Relaxed structures from a DFT study of CH3CH2CH2C adsorbed on Co(0001)

They can include metastable forms and reference structures, such as a clean host or a free molecule. Learned potentials proposed many of the starting structures, and made any amorphous part.

A slab (C4Co64H7, net moment 102.3 μB), relaxed in rev-vdW-DF2 with the first 32 atoms held:
75
Lattice="9.913 0 0 -4.9565 8.5849 0 0 0 25" pbc="T T F"
Co 0 1.431 6
Co 2.478 1.431 6
Co 4.957 1.431 6
Co 7.435 1.431 6
Co -1.239 3.577 6
Co 1.239 3.577 6
Co 3.717 3.577 6
Co 6.196 3.577 6
Co -2.478 5.723 6
Co 0 5.723 6
Co 2.478 5.723 6
Co 4.957 5.723 6
Co -3.717 7.87 6
Co -1.239 7.87 6
Co 1.239 7.87 6
Co 3.717 7.87 6
Co 1.239 0.715 8.001
Co 3.717 0.715 8.001
Co 6.196 0.715 8.001
Co 8.674 0.715 8.001
Co 0 2.862 8.001
Co 2.478 2.862 8.001
Co 4.957 2.862 8.001
Co 7.435 2.862 8.001
Co -1.239 5.008 8.001
Co 1.239 5.008 8.001
Co 3.717 5.008 8.001
Co 6.196 5.008 8.001
Co -2.478 7.154 8.001
Co 0 7.154 8.001
Co 2.478 7.154 8.001
Co 4.957 7.154 8.001
Co 0.008 1.425 10.036
Co 2.484 1.427 10.039
Co 4.962 1.424 10.043
Co 7.441 1.428 10.037
Co -1.234 3.574 10.036
Co 1.248 3.574 10.036
Co 3.731 3.571 10.033
Co 6.196 3.572 10.039
Co -2.474 5.726 10.038
Co 0.006 5.719 10.038
Co 2.486 5.728 10.039
Co 4.962 5.72 10.04
Co -3.706 7.86 10.036
Co -1.23 7.868 10.043
Co 1.244 7.867 10.046
Co 3.718 7.86 10.04
Co 1.24 0.706 11.976
Co 3.716 0.716 11.985
Co 6.206 0.719 11.982
Co 8.684 0.71 11.974
Co 4.96 2.839 11.98
Co 0.005 2.86 11.976
Co 2.487 2.866 11.976
Co 7.436 2.867 11.976
Co -1.243 5.005 11.978
Co 1.25 5.003 11.974
Co 3.699 4.983 12.025
Co 6.219 4.996 12.03
Co 0.003 7.144 11.982
Co -2.456 7.161 11.982
Co 2.468 7.161 11.991
Co 4.965 7.18 12.035
C 4.942 5.723 13.209
H 2.624 7.239 14.343
C 4.994 5.684 14.706
H 3.029 4.801 14.943
H 5.599 4.803 14.994
H 5.548 6.571 15.068
C 3.622 5.608 15.408
C 2.846 6.918 15.38
H 3.417 7.735 15.849
H 1.88 6.825 15.897
H 3.798 5.309 16.454

A slab (C4Co64H7, net moment 102.4 μB), relaxed in rev-vdW-DF2 with the first 32 atoms held:
75
Lattice="9.913 0 0 -4.9565 8.5849 0 0 0 25" pbc="T T F"
Co 0 1.431 6
Co 2.478 1.431 6
Co 4.957 1.431 6
Co 7.435 1.431 6
Co -1.239 3.577 6
Co 1.239 3.577 6
Co 3.717 3.577 6
Co 6.196 3.577 6
Co -2.478 5.723 6
Co 0 5.723 6
Co 2.478 5.723 6
Co 4.957 5.723 6
Co -3.717 7.87 6
Co -1.239 7.87 6
Co 1.239 7.87 6
Co 3.717 7.87 6
Co 1.239 0.715 8.001
Co 3.717 0.715 8.001
Co 6.196 0.715 8.001
Co 8.674 0.715 8.001
Co 0 2.862 8.001
Co 2.478 2.862 8.001
Co 4.957 2.862 8.001
Co 7.435 2.862 8.001
Co -1.239 5.008 8.001
Co 1.239 5.008 8.001
Co 3.717 5.008 8.001
Co 6.196 5.008 8.001
Co -2.478 7.154 8.001
Co 0 7.154 8.001
Co 2.478 7.154 8.001
Co 4.957 7.154 8.001
Co 0.008 1.428 10.037
Co 2.491 1.426 10.037
Co 4.956 1.424 10.036
Co 7.44 1.427 10.037
Co -1.233 3.572 10.039
Co 1.247 3.58 10.039
Co 3.722 3.573 10.038
Co 6.201 3.58 10.037
Co -2.47 5.721 10.044
Co 0.003 5.721 10.045
Co 2.478 5.715 10.036
Co 4.968 5.715 10.036
Co -3.712 7.867 10.039
Co -1.234 7.862 10.044
Co 1.246 7.866 10.039
Co 3.724 7.863 10.037
Co 1.247 0.72 11.977
Co 3.722 0.693 11.981
Co 6.196 0.721 11.978
Co 8.678 0.713 11.977
Co 2.46 2.843 12.035
Co 4.981 2.845 12.023
Co 0.012 2.859 11.979
Co 7.43 2.858 11.977
Co -1.234 4.998 11.985
Co 1.227 5.015 11.982
Co 3.724 5.036 12.024
Co 6.216 5.015 11.983
Co 2.486 7.144 11.978
Co 4.956 7.145 11.976
Co -2.48 7.156 11.985
Co 0.011 7.155 11.985
C 3.725 3.581 13.205
C 3.736 3.606 14.7
H 5.291 5.094 14.894
H 5.875 3.428 14.959
H 3.512 2.589 15.074
H 2.912 4.256 15.05
C 5.065 4.093 15.303
C 5.022 4.14 16.828
H 5.98 4.489 17.238
H 4.235 4.822 17.182
H 4.818 3.144 17.251

A slab (C4Co64H7, net moment 102.3 μB), relaxed in rev-vdW-DF2 with the first 32 atoms held:
75
Lattice="9.913 0 0 -4.9565 8.5849 0 0 0 25" pbc="T T F"
Co 0 1.431 6
Co 2.478 1.431 6
Co 4.957 1.431 6
Co 7.435 1.431 6
Co -1.239 3.577 6
Co 1.239 3.577 6
Co 3.717 3.577 6
Co 6.196 3.577 6
Co -2.478 5.723 6
Co 0 5.723 6
Co 2.478 5.723 6
Co 4.957 5.723 6
Co -3.717 7.87 6
Co -1.239 7.87 6
Co 1.239 7.87 6
Co 3.717 7.87 6
Co 1.239 0.715 8.001
Co 3.717 0.715 8.001
Co 6.196 0.715 8.001
Co 8.674 0.715 8.001
Co 0 2.862 8.001
Co 2.478 2.862 8.001
Co 4.957 2.862 8.001
Co 7.435 2.862 8.001
Co -1.239 5.008 8.001
Co 1.239 5.008 8.001
Co 3.717 5.008 8.001
Co 6.196 5.008 8.001
Co -2.478 7.154 8.001
Co 0 7.154 8.001
Co 2.478 7.154 8.001
Co 4.957 7.154 8.001
Co 0.004 1.429 10.045
Co 2.48 1.422 10.037
Co 4.968 1.421 10.036
Co 7.444 1.429 10.043
Co -1.233 3.57 10.043
Co 1.246 3.574 10.039
Co 3.724 3.572 10.035
Co 6.201 3.574 10.04
Co -2.465 5.719 10.037
Co 0 5.718 10.036
Co 2.483 5.721 10.036
Co 4.965 5.721 10.037
Co -3.709 7.873 10.039
Co -1.234 7.867 10.042
Co 1.245 7.873 10.036
Co 3.724 7.865 10.039
Co 1.227 0.723 11.983
Co 3.723 0.739 12.037
Co 6.22 0.72 11.981
Co 8.68 0.706 11.985
Co 0.011 2.862 11.985
Co 2.485 2.853 11.973
Co 4.958 2.852 11.972
Co 7.435 2.863 11.984
Co -1.234 4.985 11.98
Co 1.24 5.013 11.977
Co 3.722 5.006 11.975
Co 6.205 5.013 11.976
Co -2.496 7.134 12.035
Co 0.027 7.14 12.023
Co 2.475 7.151 11.978
Co 4.969 7.152 11.978
C -1.232 7.866 13.213
H 4.168 1.993 14.466
C -1.211 7.786 14.709
H 5.741 0.027 14.864
H -1.007 6.734 14.98
H -2.223 8.014 15.095
C 4.778 0.118 15.399
C 4.346 1.577 15.475
H 3.408 1.686 16.043
H 5.115 2.199 15.955
H -0.009 8.314 16.416

A slab (C4Co64H7, net moment 102.4 μB), relaxed in rev-vdW-DF2 with the first 32 atoms held:
75
Lattice="9.913 0 0 -4.9565 8.5849 0 0 0 25" pbc="T T F"
Co 0 1.431 6
Co 2.478 1.431 6
Co 4.957 1.431 6
Co 7.435 1.431 6
Co -1.239 3.577 6
Co 1.239 3.577 6
Co 3.717 3.577 6
Co 6.196 3.577 6
Co -2.478 5.723 6
Co 0 5.723 6
Co 2.478 5.723 6
Co 4.957 5.723 6
Co -3.717 7.87 6
Co -1.239 7.87 6
Co 1.239 7.87 6
Co 3.717 7.87 6
Co 1.239 0.715 8.001
Co 3.717 0.715 8.001
Co 6.196 0.715 8.001
Co 8.674 0.715 8.001
Co 0 2.862 8.001
Co 2.478 2.862 8.001
Co 4.957 2.862 8.001
Co 7.435 2.862 8.001
Co -1.239 5.008 8.001
Co 1.239 5.008 8.001
Co 3.717 5.008 8.001
Co 6.196 5.008 8.001
Co -2.478 7.154 8.001
Co 0 7.154 8.001
Co 2.478 7.154 8.001
Co 4.957 7.154 8.001
Co 0.006 1.425 10.037
Co 2.483 1.428 10.039
Co 4.962 1.424 10.044
Co 7.441 1.428 10.039
Co -1.234 3.574 10.037
Co 1.247 3.574 10.037
Co 3.73 3.572 10.037
Co 6.195 3.571 10.036
Co -2.473 5.726 10.038
Co 0.006 5.719 10.039
Co 2.486 5.727 10.039
Co 4.961 5.719 10.038
Co -3.705 7.861 10.035
Co -1.231 7.868 10.044
Co 1.242 7.867 10.045
Co 3.717 7.862 10.035
Co 1.239 0.706 11.974
Co 3.716 0.717 11.985
Co 6.206 0.716 11.985
Co 8.681 0.706 11.978
Co 4.961 2.839 11.981
Co 0.004 2.859 11.977
Co 2.486 2.866 11.977
Co 7.435 2.867 11.977
Co -1.243 5.004 11.978
Co 1.251 5.006 11.978
Co 3.699 4.988 12.035
Co 6.221 4.994 12.025
Co 0.005 7.144 11.985
Co -2.457 7.16 11.984
Co 2.466 7.162 11.982
Co 4.96 7.183 12.022
C 4.962 5.73 13.205
C 4.979 5.74 14.699
H -2.947 6.564 14.905
H -4.235 7.772 14.951
H 5.239 4.726 15.058
H 3.955 5.947 15.065
C 5.956 6.764 15.305
C 5.966 6.717 16.829
H 6.268 5.724 17.195
H 4.969 6.937 17.241
H -3.244 7.455 17.241

A slab (C4Co64H7, net moment 102.4 μB), relaxed in rev-vdW-DF2 with the first 32 atoms held:
75
Lattice="9.913 0 0 -4.9565 8.5849 0 0 0 25" pbc="T T F"
Co 0 1.431 6
Co 2.478 1.431 6
Co 4.957 1.431 6
Co 7.435 1.431 6
Co -1.239 3.577 6
Co 1.239 3.577 6
Co 3.717 3.577 6
Co 6.196 3.577 6
Co -2.478 5.723 6
Co 0 5.723 6
Co 2.478 5.723 6
Co 4.957 5.723 6
Co -3.717 7.87 6
Co -1.239 7.87 6
Co 1.239 7.87 6
Co 3.717 7.87 6
Co 1.239 0.715 8.001
Co 3.717 0.715 8.001
Co 6.196 0.715 8.001
Co 8.674 0.715 8.001
Co 0 2.862 8.001
Co 2.478 2.862 8.001
Co 4.957 2.862 8.001
Co 7.435 2.862 8.001
Co -1.239 5.008 8.001
Co 1.239 5.008 8.001
Co 3.717 5.008 8.001
Co 6.196 5.008 8.001
Co -2.478 7.154 8.001
Co 0 7.154 8.001
Co 2.478 7.154 8.001
Co 4.957 7.154 8.001
Co 0.014 1.425 10.036
Co 2.478 1.425 10.036
Co 4.962 1.428 10.037
Co 7.443 1.428 10.037
Co -1.232 3.582 10.036
Co 1.245 3.575 10.038
Co 3.723 3.58 10.035
Co 6.202 3.573 10.039
Co -2.475 5.722 10.045
Co 0.001 5.715 10.039
Co 2.489 5.715 10.038
Co 4.966 5.722 10.044
Co -3.711 7.863 10.044
Co -1.232 7.866 10.039
Co 1.246 7.864 10.037
Co 3.722 7.866 10.039
Co 1.243 0.694 11.984
Co 3.718 0.721 11.976
Co 6.2 0.713 11.977
Co 8.681 0.72 11.976
Co -0.021 2.841 12.024
Co 2.506 2.849 12.022
Co 4.952 2.859 11.978
Co 7.447 2.86 11.978
Co -1.251 5.015 11.982
Co 1.245 5.033 12.036
Co 3.739 5.015 11.981
Co 6.2 4.998 11.985
Co 0.008 7.144 11.979
Co 2.479 7.145 11.976
Co -2.467 7.154 11.985
Co 4.955 7.155 11.985
C 1.24 3.568 13.205
C 1.226 3.543 14.7
H 0.841 1.426 14.893
H 2.553 1.856 14.956
H 0.229 3.873 15.051
H 1.952 4.291 15.074
C 1.552 2.166 15.302
C 1.492 2.175 16.826
H 1.729 1.183 17.235
H 0.49 2.456 17.183
H 2.212 2.893 17.248
